Relaxed structures from a DFT study of these cases:
- tetrakis(dimethylamido)zirconium adsorbed on a full inhibitor layer of acetic acid (bound by AcOH + OH* → C2H3O2* + H2O; 3.4 per nm²) on amorphous SiO2 with 4.1 OH per nm²
- the reaction [C2H3O2]* + Zr(NMe2)4 → NMe2* + [C2H3O2]Zr(NMe2)3 (Zr(NMe2)4 = tetrakis(dimethylamido)zirconium) at a full inhibitor layer of acetic acid (bound by AcOH + OH* → C2H3O2* + H2O; 3.4 per nm²) on amorphous SiO2 with 4.1 OH per nm²
- the reaction O-H* + Zr(NMe2)4 → O-Zr(NMe2)3* + HNMe2 (Zr(NMe2)4 = tetrakis(dimethylamido)zirconium) at a full inhibitor layer of acetic acid (bound by AcOH + OH* → C2H3O2* + H2O; 3.4 per nm²) on amorphous SiO2 with 4.1 OH per nm²
- tetrakis(dimethylamido)zirconium adsorbed on a full inhibitor layer of acetic acid (bound by AcOH + OH* → C2H3O2* + H2O; 3.4 per nm²), less one molecule per cell, on amorphous SiO2 with 4.1 OH per nm²
- the reaction O-H* + Zr(NMe2)4 → O-Zr(NMe2)3* + HNMe2 (Zr(NMe2)4 = tetrakis(dimethylamido)zirconium) at a full inhibitor layer of acetic acid (bound by AcOH + OH* → C2H3O2* + H2O; 3.4 per nm²), less one molecule per cell, on amorphous SiO2 with 4.1 OH per nm²
- the reaction [C2H3O2]* + Zr(NMe2)4 → NMe2* + [C2H3O2]Zr(NMe2)3 (Zr(NMe2)4 = tetrakis(dimethylamido)zirconium) at a full inhibitor layer of acetic acid (bound by AcOH + OH* → C2H3O2* + H2O; 3.4 per nm²), less one molecule per cell, on amorphous SiO2 with 4.1 OH per nm²

They can include metastable forms and reference structures, such as a clean host or a free molecule. Learned potentials proposed many of the starting structures, and made any amorphous part.

A slab (C8H20O64Si29), relaxed in r2SCAN+rVV10 with the first 34 atoms held:
121
Lattice="12.0481 0 0 -0.1842 12.0409 0 0 0 27.5" pbc="T T F"
H 6.495 8.504 6
H 1.397 2.37 6.221
H 5.891 4.253 6.189
H 11.44 11.547 6.235
O 0.269 11.591 6.618
O 0.771 2.226 6.933
O 8.161 3.645 7.092
H 10.633 4.226 7.212
Si 6.606 3.958 7.436
Si 6.571 8.685 7.449
Si 0.771 0.764 7.654
O 7.192 10.182 7.743
H 2.94 4.14 7.884
Si 9.444 3.98 8.027
O 5.941 2.668 8.148
O 7.549 7.546 8.092
O 5.076 8.57 8.086
O 2.237 0.405 8.21
O 6.488 5.182 8.481
O 9.145 0.083 8.704
O 11.695 0.874 8.784
O 9.067 5.368 8.81
O 3.884 10.753 8.875
O 9.703 2.679 8.951
Si 7.654 6.183 8.968
Si 7.948 10.878 9
Si 3.326 0.06 9.347
Si 10.2 1.178 9.301
Si 4.285 9.267 9.312
O 8.806 9.659 9.647
O 2.968 8.441 9.835
O 6.863 11.426 10.101
O 5.329 9.28 10.562
O 2.308 11.819 10.685
Si 3.011 4.296 9.326
O 3.033 5.893 9.447
O 4.47 1.161 9.657
Si 5.353 2.514 9.655
O 4.374 3.742 9.991
O 1.797 3.604 10.146
O 7.314 6.454 10.523
Si 2.863 7.017 10.56
O 6.533 2.629 10.763
O 10.323 1.096 10.905
O 1.41 6.788 11.244
Si 9.198 9.48 11.22
O 11.719 3.279 11.523
O 10.672 10.022 11.522
O 4.138 7.027 11.577
O 9.021 3.18 11.746
Si 1.285 3.312 11.659
O 9.01 7.965 11.737
Si 7.098 11.477 11.713
Si 10.438 2.376 11.909
Si 4.974 8.398 11.917
Si 7.587 2.453 11.973
Si 7.674 7.077 11.964
Si 1.991 0.284 12.135
O 7.892 0.872 12.09
O 8.177 10.363 12.093
O 1.949 1.921 12.204
O 0.308 11.814 12.362
O 6.406 7.946 12.524
O 1.683 4.581 12.628
Si 1.159 6.126 12.703
O 5.86 11.231 12.731
Si 11.38 10.636 12.841
O 3.98 9.23 12.881
O 7.991 5.931 13.05
O 11.676 6.166 13.257
O 2.732 11.595 13.254
O 10.711 1.865 13.398
O 7.032 2.853 13.446
O 0.173 9.375 13.417
O 1.907 7.186 13.698
O 10.33 11.308 13.896
Si 3.342 10.263 13.96
H 5.629 4.846 14.052
H 4.975 6.447 14.369
Si 1.115 8.465 14.367
Si 5.893 11.339 14.372
Si 10.285 0.778 14.511
Si 8.508 5.703 14.561
O 9.081 4.206 14.701
O 6.142 0.839 14.779
Si 7.324 1.931 14.766
C 5.174 5.473 14.821
Si 11.295 6.451 14.823
O 8.724 1.131 14.853
O 9.717 6.738 14.932
O 2.264 9.469 14.886
O 7.167 10.443 14.909
O 4.526 10.721 14.944
H 4.239 5.036 15.161
O 0.081 7.735 15.401
H 9.192 3.886 15.631
O 11.771 5.087 15.597
O 7.366 6.061 15.671
H 9.468 9.637 15.707
O 11.203 0.865 15.819
C 6.093 5.657 15.985
O 7.028 2.819 16.113
H 11.417 1.726 16.217
C 7.597 10.516 16.208
H 8.305 8.539 16.427
C 8.702 9.555 16.479
C 11.657 4.548 16.837
O 11.887 3.379 16.994
O 7.101 11.277 16.998
O 5.792 5.533 17.137
C 7.746 3.002 17.241
O 8.9 3.376 17.199
H 9.12 9.74 17.464
H 10.245 5.882 17.689
C 11.245 5.5 17.912
H 11.925 6.353 17.937
H 6.651 1.683 18.455
C 6.971 2.728 18.474
H 6.074 3.35 18.465
H 11.228 4.992 18.871
H 7.574 2.93 19.353

A slab (C8H20O64Si29), relaxed in r2SCAN+rVV10 with the first 34 atoms held:
121
Lattice="12.0481 0 0 -0.1842 12.0409 0 0 0 27.5" pbc="T T F"
H 6.495 8.504 6
H 1.397 2.37 6.221
H 5.891 4.253 6.189
H 11.44 11.547 6.235
O 0.269 11.591 6.618
O 0.771 2.226 6.933
O 8.161 3.645 7.092
H 10.633 4.226 7.212
Si 6.606 3.958 7.436
Si 6.571 8.685 7.449
Si 0.771 0.764 7.654
O 7.192 10.182 7.743
H 2.94 4.14 7.884
Si 9.444 3.98 8.027
O 5.941 2.668 8.148
O 7.549 7.546 8.092
O 5.076 8.57 8.086
O 2.237 0.405 8.21
O 6.488 5.182 8.481
O 9.145 0.083 8.704
O 11.695 0.874 8.784
O 9.067 5.368 8.81
O 3.884 10.753 8.875
O 9.703 2.679 8.951
Si 7.654 6.183 8.968
Si 7.948 10.878 9
Si 3.326 0.06 9.347
Si 10.2 1.178 9.301
Si 4.285 9.267 9.312
O 8.806 9.659 9.647
O 2.968 8.441 9.835
O 6.863 11.426 10.101
O 5.329 9.28 10.562
O 2.308 11.819 10.685
Si 3.004 4.299 9.329
O 2.997 5.892 9.481
O 4.475 1.165 9.667
Si 5.358 2.523 9.66
O 4.375 3.75 9.989
O 1.797 3.57 10.131
O 7.313 6.468 10.516
Si 2.84 7.027 10.591
O 6.555 2.676 10.765
O 10.33 1.083 10.905
Si 9.212 9.498 11.215
O 1.407 6.782 11.314
O 10.694 10.032 11.487
O 11.754 3.248 11.571
O 4.132 7.041 11.59
Si 1.328 3.305 11.663
O 9.023 7.984 11.726
Si 7.1 11.483 11.714
Si 10.492 2.32 11.937
O 9.074 3.167 11.854
Si 7.675 7.115 11.944
Si 4.968 8.41 11.927
O 7.903 0.886 12.033
Si 7.595 2.457 11.982
Si 2.017 0.288 12.139
O 8.198 10.385 12.093
O 1.992 1.92 12.213
O 0.328 11.825 12.353
O 6.412 7.973 12.514
O 1.756 4.568 12.608
Si 1.218 6.1 12.792
Si 11.43 10.612 12.805
O 5.878 11.28 12.755
O 3.991 9.262 12.884
O 7.993 5.97 13.022
O 0.236 9.352 13.344
O 2.755 11.613 13.26
O 10.752 1.8 13.431
O 11.756 6.054 13.414
O 7.065 2.858 13.467
H 9.267 3.856 13.706
O 1.962 7.224 13.712
H 5.392 5.195 13.851
O 10.392 11.248 13.89
Si 3.361 10.282 13.976
Si 1.151 8.485 14.364
Si 5.895 11.375 14.403
Si 10.243 0.688 14.5
Si 8.554 5.733 14.517
O 9.224 4.26 14.584
O 8.667 1.02 14.7
O 6.102 0.882 14.83
Si 7.333 1.913 14.785
C 5.073 5.52 14.844
H 4.094 5.988 14.792
Si 11.308 6.493 14.93
O 9.722 6.792 14.921
O 2.265 9.517 14.899
O 7.176 10.483 14.915
O 4.532 10.752 14.963
C 6.077 6.468 15.403
O 0.098 7.808 15.405
H 5.032 4.623 15.465
O 1.622 4.949 15.489
O 7.333 5.896 15.575
O 5.885 7.6 15.735
H 9.434 9.583 15.736
O 10.966 0.823 15.93
O 11.532 5.294 16.049
O 7.219 2.834 16.136
C 0.672 4.658 16.178
C 7.586 10.519 16.222
H 8.211 8.528 16.426
H 10.426 1.354 16.545
C 8.655 9.523 16.496
H 0.289 2.666 16.707
O 7.101 11.287 17.012
C 8.045 2.962 17.2
C 0.647 3.574 17.199
O 9.143 2.469 17.26
H 9.066 9.682 17.488
H 1.655 3.39 17.562
H 7.204 4.783 17.873
H -0.038 3.804 18.011
C 7.424 3.792 18.272
H 6.476 3.343 18.572
H 8.094 3.865 19.122

A slab (C16H44N4O64Si29Zr), relaxed in r2SCAN+rVV10 with the first 34 atoms held:
158
Lattice="12.0481 0 0 -0.1842 12.0409 0 0 0 30" pbc="T T F"
H 6.495 8.504 6
H 1.397 2.37 6.221
H 5.891 4.253 6.189
H 11.44 11.547 6.235
O 0.269 11.591 6.618
O 0.771 2.226 6.933
O 8.161 3.645 7.092
H 10.633 4.226 7.212
Si 6.606 3.958 7.436
Si 6.571 8.685 7.449
Si 0.771 0.764 7.654
O 7.192 10.182 7.744
H 2.94 4.14 7.884
Si 9.444 3.98 8.027
O 5.941 2.668 8.148
O 7.549 7.546 8.092
O 5.076 8.57 8.086
O 2.237 0.405 8.21
O 6.488 5.182 8.481
O 9.145 0.083 8.704
O 11.695 0.874 8.784
O 9.067 5.368 8.81
O 3.884 10.753 8.875
O 9.703 2.679 8.951
Si 7.654 6.183 8.968
Si 7.948 10.878 9.001
Si 3.326 0.06 9.346
Si 10.2 1.178 9.301
Si 4.285 9.267 9.312
O 8.806 9.659 9.647
O 2.968 8.441 9.835
O 6.863 11.426 10.101
O 5.329 9.28 10.562
O 2.308 11.819 10.685
Si 3.004 4.301 9.328
O 2.987 5.894 9.483
O 4.474 1.168 9.669
Si 5.358 2.526 9.659
O 4.375 3.753 9.99
O 1.798 3.559 10.123
O 7.324 6.461 10.522
Si 2.828 7.026 10.599
O 6.566 2.688 10.75
O 10.348 1.097 10.907
Si 9.229 9.509 11.21
O 1.403 6.74 11.336
O 10.717 10.03 11.487
O 11.769 3.268 11.594
O 4.129 7.043 11.59
Si 1.345 3.301 11.659
O 9.035 7.994 11.71
Si 7.112 11.491 11.712
Si 10.505 2.331 11.947
O 9.088 3.177 11.855
Si 7.687 7.131 11.939
Si 4.971 8.41 11.923
O 7.902 0.902 12.03
Si 7.603 2.476 11.97
Si 2.033 0.276 12.147
O 8.222 10.405 12.085
O 1.986 1.907 12.209
O 0.365 11.777 12.407
O 6.419 7.983 12.499
O 1.834 4.543 12.605
Si 1.283 6.069 12.838
Si 11.419 10.593 12.833
O 5.898 11.273 12.756
O 4.002 9.267 12.88
O 8.022 6.021 13.047
O 2.816 11.643 13.255
O 10.768 1.804 13.44
O 7.059 2.903 13.443
O 0.161 9.311 13.423
O 11.899 5.891 13.603
H 9.282 3.928 13.714
O 2.015 7.268 13.668
O 10.354 11.262 13.868
Si 3.394 10.298 13.971
H 5.384 5.386 14.118
H 3.537 3.645 14.179
Si 1.182 8.482 14.372
Si 5.921 11.39 14.403
Si 10.222 0.697 14.499
Si 8.644 5.836 14.525
O 9.26 4.337 14.59
O 8.66 1.089 14.695
O 6.089 0.911 14.789
Si 7.307 1.958 14.761
H 2.349 2.572 14.898
O 9.846 6.874 14.872
O 2.271 9.554 14.873
O 7.249 10.573 14.921
H 4.238 6.469 14.979
O 4.57 10.74 14.965
C 3.201 3.221 15.122
C 5.156 5.894 15.059
Si 11.398 6.416 15.081
H 0.225 3.74 15.248
C 6.3 6.755 15.437
O 0.256 7.728 15.473
H 3.978 2.613 15.581
O 7.461 6.02 15.626
O 6.291 7.937 15.609
O 2.076 5.297 15.661
H 5.056 5.118 15.821
O 10.945 0.764 15.933
H 9.56 9.995 15.914
O 7.161 2.891 16.097
H 10.78 3.382 16.113
C 2.745 4.284 16.074
C 11.738 3.89 16.182
C 7.55 10.61 16.257
N 11.511 5.333 16.443
H 8.47 8.735 16.467
H 10.426 1.235 16.603
C 8.739 9.785 16.599
H 0.262 3.452 17.006
H 9.476 5.037 17.029
O 6.891 11.266 17.022
H 4.475 8.57 17.129
C 7.863 2.838 17.259
O 2.983 4.169 17.299
H 11.052 8.368 17.273
O 8.915 2.259 17.365
C 10.407 5.453 17.424
H 2.764 8.86 17.478
H 9.033 9.976 17.627
H 10.244 6.49 17.71
Zr 1.612 6.056 17.806
C 3.671 8.382 17.852
H 7.068 4.641 18.024
H 5.521 6.491 18.059
N 3.455 6.96 18.063
H 11.88 9.662 18.128
C 11.533 8.618 18.214
C 7.177 3.601 18.338
H 10.677 4.884 18.313
H 6.168 3.209 18.476
N 0.569 7.722 18.534
C 4.617 6.36 18.678
H 4.468 5.292 18.841
H 3.955 8.885 18.789
H 10.762 8.611 19.004
H 2.567 3.25 19.161
H 7.744 3.538 19.262
N 1.158 4.806 19.409
H 4.843 6.831 19.649
C 1.772 3.557 19.831
C 1.13 8.146 19.815
H 1.529 9.168 19.753
H 1.027 2.748 19.872
H 11.666 6.064 20.13
H 1.941 7.49 20.137
C 0.158 5.162 20.408
H 11.475 4.348 20.533
H 0.364 8.142 20.605
H 2.186 3.653 20.846
H 0.616 5.321 21.395

A slab (C8H23NO62Si29), relaxed in r2SCAN+rVV10 with the first 34 atoms held:
123
Lattice="12.0481 0 0 -0.1842 12.0409 0 0 0 30" pbc="T T F"
H 6.495 8.504 6
H 1.397 2.37 6.221
H 5.891 4.253 6.189
H 11.44 11.547 6.235
O 0.269 11.591 6.618
O 0.771 2.226 6.933
O 8.161 3.645 7.092
H 10.633 4.226 7.212
Si 6.606 3.958 7.436
Si 6.571 8.685 7.449
Si 0.771 0.764 7.654
O 7.192 10.182 7.744
H 2.94 4.14 7.884
Si 9.444 3.98 8.027
O 5.941 2.668 8.148
O 7.549 7.546 8.092
O 5.076 8.57 8.086
O 2.237 0.405 8.21
O 6.488 5.182 8.481
O 9.145 0.083 8.704
O 11.695 0.874 8.784
O 9.067 5.368 8.81
O 3.884 10.753 8.875
O 9.703 2.679 8.951
Si 7.654 6.183 8.968
Si 7.948 10.878 9.001
Si 3.326 0.06 9.346
Si 10.2 1.178 9.301
Si 4.285 9.267 9.312
O 8.806 9.659 9.647
O 2.968 8.441 9.835
O 6.863 11.426 10.101
O 5.329 9.28 10.562
O 2.308 11.819 10.685
Si 3.003 4.301 9.333
O 3.001 5.894 9.48
O 4.476 1.165 9.666
Si 5.359 2.522 9.662
O 4.373 3.747 9.99
O 1.794 3.595 10.155
O 7.318 6.465 10.519
Si 2.847 7.029 10.591
O 6.552 2.675 10.772
O 10.325 1.076 10.903
Si 9.218 9.495 11.21
O 1.411 6.796 11.311
O 10.704 10.029 11.453
O 11.753 3.229 11.595
O 4.137 7.039 11.591
Si 1.325 3.309 11.683
O 9.028 7.982 11.724
Si 7.103 11.473 11.714
Si 10.486 2.3 11.948
O 9.075 3.156 11.86
Si 7.682 7.112 11.947
Si 4.972 8.409 11.927
O 7.899 0.878 12.036
Si 7.595 2.449 11.988
Si 2.017 0.294 12.137
O 8.207 10.383 12.092
O 2.011 1.93 12.222
O 0.316 11.859 12.327
O 6.416 7.971 12.513
O 1.721 4.577 12.646
Si 1.169 6.115 12.774
Si 11.452 10.61 12.762
O 5.88 11.259 12.753
O 3.983 9.253 12.881
O 8.002 5.97 13.03
O 0.324 9.374 13.242
O 2.741 11.606 13.261
O 10.735 1.764 13.437
O 11.703 6.089 13.366
O 7.076 2.842 13.479
H 9.258 3.844 13.73
H 5.464 5.154 13.821
O 1.92 7.175 13.766
O 10.403 11.204 13.859
Si 3.351 10.274 13.974
Si 1.131 8.5 14.346
Si 5.894 11.354 14.402
Si 10.244 0.632 14.496
Si 8.569 5.739 14.528
H 11.94 3.729 14.625
O 9.225 4.258 14.603
O 8.67 0.977 14.707
H 4.129 5.974 14.684
O 6.104 0.862 14.826
Si 7.343 1.883 14.79
C 5.1 5.498 14.791
Si 11.338 6.49 14.938
O 9.731 6.784 14.944
O 2.264 9.502 14.899
O 7.167 10.454 14.918
O 4.524 10.742 14.958
O 0.002 7.92 15.347
H 5.03 4.612 15.426
C 6.079 6.453 15.389
O 7.335 5.9 15.579
C 0.027 3.915 15.688
O 5.854 7.573 15.739
H 9.42 9.541 15.727
O 10.987 0.71 15.916
H 1.02 3.553 15.979
N 11.952 5.33 15.986
O 7.228 2.802 16.141
H 11.324 3.332 16.225
C 7.583 10.499 16.224
H 8.203 8.509 16.458
C 8.652 9.503 16.5
H 10.513 1.265 16.556
O 7.104 11.275 17.009
O 9.159 2.433 17.249
C 8.059 2.923 17.202
C 0.082 5.624 17.401
H 9.08 9.682 17.482
H -0.019 6.692 17.592
H 1.08 5.314 17.729
H 7.259 4.75 17.905
H 11.394 5.087 18.013
C 7.442 3.744 18.285
H 6.477 3.317 18.559
H 8.101 3.778 19.146

A molecule (C8H21N3O2Zr), relaxed in r2SCAN+rVV10:
35
C8H21N3O2Zr
C -0.53 -1.052 -4.092
C -0.313 -0.715 -2.65
O -1.003 0.211 -2.11
O 0.55 -1.327 -1.956
H -0.292 -0.177 -4.699
H -1.584 -1.274 -4.256
H 0.088 -1.892 -4.393
Zr 0.007 -0.057 -0.106
C 2.446 1.371 -0.567
N 1.925 0.403 0.374
C 2.913 -0.068 1.312
H 3.269 0.964 -1.172
H 1.661 1.694 -1.27
H 2.808 2.282 -0.068
H 3.309 0.753 1.926
H 3.768 -0.535 0.802
H 2.472 -0.807 1.983
C -0.525 2.751 1.272
N -1.02 1.579 0.585
C -2.42 1.719 0.237
H 0.531 2.629 1.516
H -1.071 2.925 2.211
H -0.638 3.66 0.663
H -2.597 2.582 -0.422
H -2.784 0.831 -0.287
H -3.042 1.857 1.134
C -0.02 -2.846 0.963
N -0.673 -1.556 1.095
C -1.717 -1.572 2.094
H 0.77 -2.808 0.206
H 0.439 -3.161 1.911
H -0.726 -3.632 0.659
H -2.178 -0.587 2.175
H -2.502 -2.302 1.847
H -1.321 -1.844 3.083
